Relaxed crystal structures

Na2SnF6 (P42/mnm), relaxed in r2SCAN+rVV10:
{"group": "P4_2/mnm", "cell": {"a": 5.008, "c": 10.016}, "sites": [["Na", "4e", 0, 0, 0.3358], ["Sn", "2a", 0, 0, 0], ["F", "4f", 0.2788, 0.2788, 0], ["F", "8j", 0.3127, 0.3127, 0.354]]}

Na2TiF6 (P321), relaxed in r2SCAN+rVV10:
{"group": "P321", "cell": {"a": 9.117, "c": 5.012}, "sites": [["Na", "3e", 0.3718, 0, 0], ["Na", "3f", 0.7075, 0, 0.5], ["Ti", "1a", 0, 0, 0], ["Ti", "2d", "1/3", "2/3", 0.4995], ["F", "6g", 0.0828, 0.1939, 0.7871], ["F", "6g", 0.1399, 0.5901, 0.7126], ["F", "6g", 0.2256, 0.472, 0.2863]]}

K2ZrF6 (C2/c), relaxed in r2SCAN+rVV10:
{"group": "C2/c", "cell": {"a": 6.513, "b": 11.245, "c": 6.897, "beta": 91.32}, "sites": [["K", "8f", 0.0247, 0.1563, 0.0023], ["Zr", "4e", 0, 0.4524, 0.25], ["F", "8f", 0.04, 0.3992, 0.9539], ["F", "8f", 0.192, 0.3052, 0.2809], ["F", "8f", 0.2076, 0.0151, 0.285]]}
